Relaxed structures from a DFT study of SiBrN(CH3)2 adsorbed on Si-terminated TiSi(210) (axes b < c < a)

They can include metastable forms and reference structures, such as a clean host or a free molecule. Learned potentials proposed many of the starting structures, and made any amorphous part.

A slab (BrC2H6NSi33Ti32), relaxed in rev-vdW-DF2 with the first 36 atoms held:
75
Lattice="10.9641 0 0 -4.5495 8.8918 0 0 0 25" pbc="T T F"
Si -0.157 1.901 6
Si 4.657 3.206 6
Si -2.432 6.347 6
Si 2.382 7.652 6
Ti 2.087 3.151 6.142
Ti 6.984 4.295 6.142
Ti -0.188 7.597 6.142
Ti 4.709 8.741 6.142
Ti 1.447 0.019 6.636
Ti 6.344 1.162 6.636
Ti -0.828 4.465 6.636
Ti 4.069 5.608 6.636
Si 3.774 1.107 6.778
Si 8.588 2.413 6.778
Si 1.499 5.553 6.778
Si 6.313 6.859 6.778
Si 8.401 0.67 8.426
Si 2.251 1.975 8.426
Si 6.126 5.116 8.426
Si -0.024 6.421 8.426
Ti -0.319 1.92 8.568
Ti 4.578 3.064 8.568
Ti -2.594 6.366 8.568
Ti 2.303 7.51 8.568
Ti 7.73 3.234 9.062
Ti 1.663 4.377 9.062
Ti 5.455 7.68 9.062
Ti -0.612 8.823 9.062
Si 6.182 1.181 9.204
Si -0.907 4.322 9.204
Si 3.907 5.627 9.204
Si -3.182 8.768 9.204
Si -0.155 0.744 10.852
Si 3.72 3.885 10.852
Si -2.43 5.19 10.852
Si 1.445 8.331 10.852
Ti 8.229 0.705 11.023
Ti 2.169 1.821 11.04
Ti 5.956 5.141 11.043
Ti -0.102 6.274 11.035
Ti 5.324 2.002 11.515
Ti -0.752 3.135 11.51
Ti 3.045 6.446 11.499
Ti -3.017 7.577 11.502
Si 1.517 4.349 11.616
Si 5.349 7.588 11.621
Si -0.759 8.799 11.63
Si 7.624 3.127 11.667
Ti -2.53 5.131 13.339
Ti 1.309 8.372 13.347
Ti -0.22 0.624 13.386
Ti 3.588 3.937 13.352
Si 3.884 8.384 13.437
Si 1.321 2.749 13.502
Si 6.165 3.921 13.52
Si -0.97 7.183 13.518
Ti 2.926 0.832 13.785
Ti 0.709 5.321 13.754
Ti 5.599 6.356 13.763
Ti 7.861 1.919 13.962
Si -0.911 3.344 14.146
Si 5.212 1.843 14.192
Si 2.988 6.314 14.183
Si -3.205 7.628 14.193
Si 10.071 1.412 15.657
N 8.304 1.554 16.146
H 3.607 8.327 16.308
H 8.249 3.66 16.481
H 6.692 0.329 16.795
C 7.794 0.336 16.82
C 7.882 2.733 16.942
H 6.782 2.765 16.985
Br 0.26 2.011 17.556
H 8.133 0.314 17.871
H 8.283 2.667 17.968

A slab (BrC2H6NSi33Ti32), relaxed in rev-vdW-DF2 with the first 36 atoms held:
75
Lattice="10.9641 0 0 -4.5495 8.8918 0 0 0 25" pbc="T T F"
Si -0.157 1.901 6
Si 4.657 3.206 6
Si -2.432 6.347 6
Si 2.382 7.652 6
Ti 2.087 3.151 6.142
Ti 6.984 4.295 6.142
Ti -0.188 7.597 6.142
Ti 4.709 8.741 6.142
Ti 1.447 0.019 6.636
Ti 6.344 1.162 6.636
Ti -0.828 4.465 6.636
Ti 4.069 5.608 6.636
Si 3.774 1.107 6.778
Si 8.588 2.413 6.778
Si 1.499 5.553 6.778
Si 6.313 6.859 6.778
Si 8.401 0.67 8.426
Si 2.251 1.975 8.426
Si 6.126 5.116 8.426
Si -0.024 6.421 8.426
Ti -0.319 1.92 8.568
Ti 4.578 3.064 8.568
Ti -2.594 6.366 8.568
Ti 2.303 7.51 8.568
Ti 7.73 3.234 9.062
Ti 1.663 4.377 9.062
Ti 5.455 7.68 9.062
Ti -0.612 8.823 9.062
Si 6.182 1.181 9.204
Si -0.907 4.322 9.204
Si 3.907 5.627 9.204
Si -3.182 8.768 9.204
Si -0.155 0.744 10.852
Si 3.72 3.885 10.852
Si -2.43 5.19 10.852
Si 1.445 8.331 10.852
Ti 8.233 0.688 11.047
Ti 2.17 1.83 11.026
Ti 5.957 5.152 11.046
Ti -0.107 6.273 11.032
Ti 5.319 1.995 11.48
Ti -0.739 3.134 11.498
Ti 3.049 6.458 11.515
Ti -3.021 7.591 11.489
Si 1.516 4.358 11.614
Si -0.761 8.796 11.611
Si 7.644 3.118 11.659
Si 5.353 7.577 11.689
Ti 3.565 3.941 13.345
Ti 1.311 8.393 13.347
Ti -0.221 0.666 13.356
Si 6.12 3.926 13.393
Ti -2.485 5.092 13.37
Si 1.312 2.739 13.504
Si -0.956 7.197 13.51
Si 3.899 8.399 13.556
Ti 2.922 0.835 13.742
Ti 0.663 5.28 13.763
Ti 7.847 1.958 13.937
Ti 5.581 6.33 13.972
Si 5.177 1.858 14.123
Si -3.207 7.685 14.111
Si -0.899 3.192 14.164
Si 2.923 6.32 14.187
Si 7.425 4.797 15.527
H 4.586 3.943 16.137
N 5.914 5.612 16.175
Br 7.444 2.562 16.614
C 4.85 4.785 16.791
H 7.1 7.289 16.773
H 3.954 5.404 16.945
C 6.21 6.737 17.102
H 5.356 7.434 17.112
H 5.188 4.385 17.762
H 6.375 6.359 18.126

A slab (BrC2H6NSi33Ti32), relaxed in rev-vdW-DF2 with the first 36 atoms held:
75
Lattice="10.9641 0 0 -4.5495 8.8918 0 0 0 25" pbc="T T F"
Si -0.157 1.901 6
Si 4.657 3.206 6
Si -2.432 6.347 6
Si 2.382 7.652 6
Ti 2.087 3.151 6.142
Ti 6.984 4.295 6.142
Ti -0.188 7.597 6.142
Ti 4.709 8.741 6.142
Ti 1.447 0.019 6.636
Ti 6.344 1.162 6.636
Ti -0.828 4.465 6.636
Ti 4.069 5.608 6.636
Si 3.774 1.107 6.778
Si 8.588 2.413 6.778
Si 1.499 5.553 6.778
Si 6.313 6.859 6.778
Si 8.401 0.67 8.426
Si 2.251 1.975 8.426
Si 6.126 5.116 8.426
Si -0.024 6.421 8.426
Ti -0.319 1.92 8.568
Ti 4.578 3.064 8.568
Ti -2.594 6.366 8.568
Ti 2.303 7.51 8.568
Ti 7.73 3.234 9.062
Ti 1.663 4.377 9.062
Ti 5.455 7.68 9.062
Ti -0.612 8.823 9.062
Si 6.182 1.181 9.204
Si -0.907 4.322 9.204
Si 3.907 5.627 9.204
Si -3.182 8.768 9.204
Si -0.155 0.744 10.852
Si 3.72 3.885 10.852
Si -2.43 5.19 10.852
Si 1.445 8.331 10.852
Ti 8.233 0.695 11.038
Ti 2.172 1.823 11.036
Ti 5.952 5.146 11.023
Ti -0.104 6.269 11.039
Ti 5.322 2 11.505
Ti -0.752 3.142 11.511
Ti 3.053 6.446 11.505
Ti -3.021 7.587 11.51
Si 7.622 3.137 11.614
Si 1.511 4.349 11.629
Si -0.758 8.796 11.62
Si 5.36 7.57 11.668
Ti -2.476 5.075 13.348
Ti 1.305 8.414 13.345
Ti -0.205 0.641 13.356
Ti 3.584 3.917 13.379
Si 6.181 3.933 13.446
Si 1.298 2.724 13.524
Si -0.961 7.18 13.517
Si 3.917 8.411 13.498
Ti 2.947 0.833 13.768
Ti 7.853 1.923 13.763
Ti 0.627 5.252 13.785
Ti 5.579 6.359 13.962
Si 2.858 6.393 14.102
Si 5.25 1.852 14.176
Si -0.942 3.17 14.2
Si -3.193 7.645 14.183
Si 3.853 4.852 15.656
N 5.326 5.828 16.151
H 6.507 4.058 16.29
H 4.322 7.675 16.5
C 6.375 5.014 16.814
H 7.334 5.558 16.791
C 5.108 7.056 16.953
H 6.044 7.636 16.991
Br 2.501 4.864 17.527
H 6.096 4.816 17.864
H 4.801 6.794 17.98

A slab (BrC2H6NSi33Ti32), relaxed in rev-vdW-DF2 with the first 36 atoms held:
75
Lattice="10.9641 0 0 -4.5495 8.8918 0 0 0 25" pbc="T T F"
Si -0.157 1.901 6
Si 4.657 3.206 6
Si -2.432 6.347 6
Si 2.382 7.652 6
Ti 2.087 3.151 6.142
Ti 6.984 4.295 6.142
Ti -0.188 7.597 6.142
Ti 4.709 8.741 6.142
Ti 1.447 0.019 6.636
Ti 6.344 1.162 6.636
Ti -0.828 4.465 6.636
Ti 4.069 5.608 6.636
Si 3.774 1.107 6.778
Si 8.588 2.413 6.778
Si 1.499 5.553 6.778
Si 6.313 6.859 6.778
Si 8.401 0.67 8.426
Si 2.251 1.975 8.426
Si 6.126 5.116 8.426
Si -0.024 6.421 8.426
Ti -0.319 1.92 8.568
Ti 4.578 3.064 8.568
Ti -2.594 6.366 8.568
Ti 2.303 7.51 8.568
Ti 7.73 3.234 9.062
Ti 1.663 4.377 9.062
Ti 5.455 7.68 9.062
Ti -0.612 8.823 9.062
Si 6.182 1.181 9.204
Si -0.907 4.322 9.204
Si 3.907 5.627 9.204
Si -3.182 8.768 9.204
Si -0.155 0.744 10.852
Si 3.72 3.885 10.852
Si -2.43 5.19 10.852
Si 1.445 8.331 10.852
Ti 8.227 0.7 11.023
Ti 2.171 1.824 11.039
Ti 5.959 5.14 11.038
Ti -0.102 6.269 11.036
Ti 5.328 2 11.504
Ti -0.746 3.141 11.509
Ti 3.048 6.446 11.505
Ti -3.026 7.588 11.512
Si 1.517 4.351 11.62
Si 5.347 7.583 11.614
Si -0.763 8.795 11.628
Si 7.635 3.123 11.668
Ti -0.201 0.628 13.348
Ti 3.58 3.967 13.345
Ti -2.48 5.087 13.356
Ti 1.309 8.363 13.379
Si 3.907 8.379 13.445
Si 1.314 2.734 13.516
Si 6.192 3.964 13.498
Si -0.976 7.17 13.524
Ti 2.901 0.807 13.784
Ti 0.672 5.278 13.768
Ti 5.578 6.368 13.763
Ti 7.853 1.912 13.962
Si 5.132 1.946 14.102
Si -0.919 3.198 14.183
Si 2.976 6.298 14.176
Si -3.216 7.616 14.2
Si 6.126 0.405 15.656
N 7.601 1.378 16.152
H 4.234 8.501 16.286
H 6.6 3.228 16.497
C 8.649 0.563 16.815
H 9.607 1.108 16.797
C 7.382 2.607 16.954
H 8.319 3.185 16.996
Br 4.777 0.417 17.53
H 8.367 0.359 17.863
H 7.071 2.346 17.98

A slab (BrC2H6NSi33Ti32), relaxed in rev-vdW-DF2 with the first 36 atoms held:
75
Lattice="10.9641 0 0 -4.5495 8.8918 0 0 0 25" pbc="T T F"
Si -0.157 1.901 6
Si 4.657 3.206 6
Si -2.432 6.347 6
Si 2.382 7.652 6
Ti 2.087 3.151 6.142
Ti 6.984 4.295 6.142
Ti -0.188 7.597 6.142
Ti 4.709 8.741 6.142
Ti 1.447 0.019 6.636
Ti 6.344 1.162 6.636
Ti -0.828 4.465 6.636
Ti 4.069 5.608 6.636
Si 3.774 1.107 6.778
Si 8.588 2.413 6.778
Si 1.499 5.553 6.778
Si 6.313 6.859 6.778
Si 8.401 0.67 8.426
Si 2.251 1.975 8.426
Si 6.126 5.116 8.426
Si -0.024 6.421 8.426
Ti -0.319 1.92 8.568
Ti 4.578 3.064 8.568
Ti -2.594 6.366 8.568
Ti 2.303 7.51 8.568
Ti 7.73 3.234 9.062
Ti 1.663 4.377 9.062
Ti 5.455 7.68 9.062
Ti -0.612 8.823 9.062
Si 6.182 1.181 9.204
Si -0.907 4.322 9.204
Si 3.907 5.627 9.204
Si -3.182 8.768 9.204
Si -0.155 0.744 10.852
Si 3.72 3.885 10.852
Si -2.43 5.19 10.852
Si 1.445 8.331 10.852
Ti 8.236 0.689 11.045
Ti 2.176 1.814 11.034
Ti 5.955 5.131 11.023
Ti -0.094 6.267 11.042
Ti -3.009 7.587 11.437
Ti 5.32 2.01 11.523
Ti -0.745 3.145 11.506
Ti 3.048 6.439 11.514
Si 7.622 3.135 11.624
Si 1.524 4.334 11.625
Si 5.354 7.558 11.669
Si -0.752 8.812 11.671
Ti -2.434 5.04 13.333
Ti -0.241 0.626 13.357
Ti 3.597 3.923 13.36
Ti 1.341 8.381 13.362
Si 1.332 2.696 13.509
Si 6.188 3.949 13.525
Si -0.865 7.144 13.52
Si 3.89 8.364 13.51
Ti 7.874 1.915 13.766
Ti 0.691 5.231 13.781
Si -3.12 7.501 13.92
Ti 2.952 0.787 13.956
Ti 5.588 6.397 13.981
Si 5.255 1.859 14.211
Si -0.909 3.172 14.178
Si 2.948 6.29 14.187
Si -4.358 8.624 15.588
N 5.874 7.112 16.301
H 7.654 5.96 16.465
H 4.033 8.137 16.6
Br 2.303 0.413 16.703
C 6.721 6.133 17.018
H 6.179 5.178 17.112
C 4.656 7.384 17.102
H 4.067 6.459 17.2
H 6.968 6.499 18.03
H 4.923 7.747 18.111
